Relaxed surfaces of TiAlO3 (P-1)

Miller indices refer to the conventional cell with roughly a = 5.4 Å, b = 5.4 Å, c = 5.4 Å, alpha = 53.9°, beta = 53.9°, gamma = 53.9°. A slab's termination, or an adsorbate's site, needn't be the most stable one. Unless it was free, the lattice is the bulk crystal's, which may come from another functional.

A (111) slab (12 Al, 36 O and 12 Ti atoms), relaxed in r2SCAN:
60
Lattice="4.8742 0 0 0.0639 8.5053 0 0 0 27.9905" pbc="T T F"
Ti 2.619 4.088 7.806
Ti 0.214 8.34 7.806
O 4.197 1.379 8.337
O 1.723 2.583 8.336
O 4.366 4.066 8.338
O 1.792 5.631 8.337
O 4.192 6.835 8.336
O 1.96 8.319 8.338
Al 2.608 1.259 9.26
Al 0.203 5.512 9.26
Al 0.179 2.671 9.484
Al 2.648 6.924 9.484
O 1.103 1.334 10.469
O 3.448 2.509 10.502
O 0.886 4.139 10.452
O 3.572 5.586 10.469
O 1.043 6.761 10.502
O 3.355 8.392 10.452
Ti 2.691 4.117 11.449
Ti 0.286 8.37 11.449
Ti 2.649 1.118 11.951
Ti 0.244 5.37 11.951
O 4.439 1.079 12.944
O 1.905 2.734 12.89
O 4.223 3.914 12.924
O 2.034 5.331 12.944
O 4.374 6.987 12.89
O 1.818 8.166 12.924
Al 0.286 2.569 13.791
Al 2.755 6.821 13.791
Al 2.728 3.973 14.199
Al 0.323 8.226 14.199
O 0.98 1.211 15.046
O 3.449 5.463 15.046
O 3.665 2.629 15.066
O 1.109 3.808 15.1
O 1.26 6.881 15.066
O 3.578 8.061 15.1
Ti 2.77 1.172 16.04
Ti 0.365 5.424 16.04
Ti 0.323 2.425 16.542
Ti 2.792 6.678 16.542
O 4.317 0.956 17.522
O 2.128 2.403 17.538
O 4.44 4.033 17.489
O 1.912 5.208 17.522
O 4.597 6.655 17.538
O 2.035 8.286 17.489
Al 2.836 3.871 18.507
Al 0.43 8.123 18.507
Al 2.811 1.03 18.73
Al 0.406 5.283 18.73
O 1.222 0.911 19.653
O 3.523 2.476 19.653
O 1.291 3.959 19.655
O 3.691 5.163 19.653
O 1.118 6.729 19.653
O 3.76 8.212 19.655
Ti 0.395 2.454 20.185
Ti 2.864 6.707 20.185

A (011) slab (12 Al, 36 O and 12 Ti atoms), relaxed in r2SCAN:
60
Lattice="7.2154 0 0 0.5595 7.2403 0 0 0 24.426" pbc="T T F"
O 4.961 0.5 7.377
O 1.633 4.12 7.377
O 0.225 1.549 7.6
O 4.112 5.169 7.6
Ti 1.934 2.326 7.916
Ti 5.822 5.946 7.916
Al 5.742 2.014 8.016
Al 2.414 5.635 8.016
O 2.223 0.13 8.464
O 3.898 2.485 8.51
O 6.11 3.75 8.464
O 0.57 6.105 8.51
Ti 4.025 0.398 9.183
Ti 0.697 4.018 9.183
Al 0.454 0.507 9.264
Al 4.342 4.127 9.264
O 5.938 1.158 9.67
O 2.61 4.779 9.67
O 1.314 2.183 9.823
O 5.202 5.803 9.823
O 4.876 3.574 10.96
O 1.548 7.194 10.96
O 3.538 0.958 11.167
O 7.426 4.578 11.167
Al 1.839 1.643 11.506
Ti 5.396 1.741 11.547
Al 5.727 5.264 11.506
Ti 2.068 5.361 11.547
O 7.233 1.997 12.24
O 2.253 3.307 12.186
O 3.905 5.617 12.24
O 6.14 6.927 12.186
Al 3.759 0.04 12.92
Ti 4.09 3.563 12.879
Al 0.431 3.66 12.92
Ti 0.762 7.183 12.879
O 2.06 0.725 13.259
O 5.948 4.346 13.259
O 4.611 1.73 13.466
O 1.283 5.35 13.466
O 0.957 3.121 14.603
O 4.844 6.741 14.603
O 6.876 0.525 14.756
O 3.548 4.145 14.756
Al 5.145 1.177 15.162
Ti 1.574 1.286 15.243
Al 1.817 4.797 15.162
Ti 5.461 4.906 15.243
O 5.588 2.819 15.916
O 2.26 6.439 15.916
O 3.376 1.553 15.962
O 7.263 5.174 15.962
Al 3.744 3.289 16.41
Al 7.631 6.909 16.41
Ti 0.336 2.978 16.51
Ti 4.224 6.598 16.51
O 5.374 0.135 16.826
O 2.046 3.755 16.826
O 0.637 1.184 17.049
O 4.525 4.804 17.049

A (101) slab (12 Al, 36 O and 12 Ti atoms), relaxed in r2SCAN:
60
Lattice="7.2154 0 0 0.7586 7.334 0 0 0 24.1945" pbc="T T F"
O 6.118 1.591 7.3
O 2.889 5.258 7.3
O 1.599 2.833 7.532
O 5.586 6.5 7.532
Al 4.56 0.913 7.947
Ti 0.667 1.187 7.851
Al 1.331 4.58 7.947
Ti 4.654 4.854 7.851
O 2.797 0.698 8.405
O 4.272 2.835 8.447
O 6.784 4.365 8.405
O 1.044 6.502 8.447
Ti 6.288 2.586 9.087
Ti 3.059 6.253 9.087
Al 2.614 2.514 9.206
Al 6.601 6.181 9.206
O 5.394 0.646 9.595
O 2.166 4.313 9.595
O 0.84 1.804 9.736
O 4.827 5.471 9.736
O 3.072 1.932 10.917
O 7.059 5.599 10.917
O 5.745 3.106 11.042
O 2.517 6.773 11.042
Al 1.302 1.204 11.413
Al 5.289 4.871 11.413
Ti 4.901 1.158 11.451
Ti 1.673 4.825 11.451
O 6.831 0.973 12.085
O 1.044 3.076 12.11
O 3.602 4.64 12.085
O 5.031 6.743 12.11
Ti 2.973 2.891 12.743
Ti 6.96 6.558 12.743
Al 6.572 2.845 12.781
Al 3.344 6.512 12.781
O 2.129 0.944 13.152
O 6.116 4.61 13.152
O 4.803 2.118 13.277
O 1.574 5.784 13.277
O 7.035 2.245 14.458
O 3.806 5.912 14.458
O 2.48 3.403 14.6
O 6.467 7.07 14.6
Al 5.26 1.535 14.989
Al 2.032 5.202 14.989
Ti 1.587 1.463 15.108
Ti 5.574 5.131 15.108
O 3.602 1.215 15.747
O 7.589 4.882 15.747
O 5.077 3.352 15.789
O 1.849 7.019 15.789
Al 3.315 3.136 16.248
Al 7.302 6.803 16.248
Ti 7.207 2.863 16.344
Ti 3.979 6.53 16.344
O 6.276 1.216 16.662
O 3.047 4.883 16.662
O 1.757 2.458 16.895
O 5.744 6.125 16.894
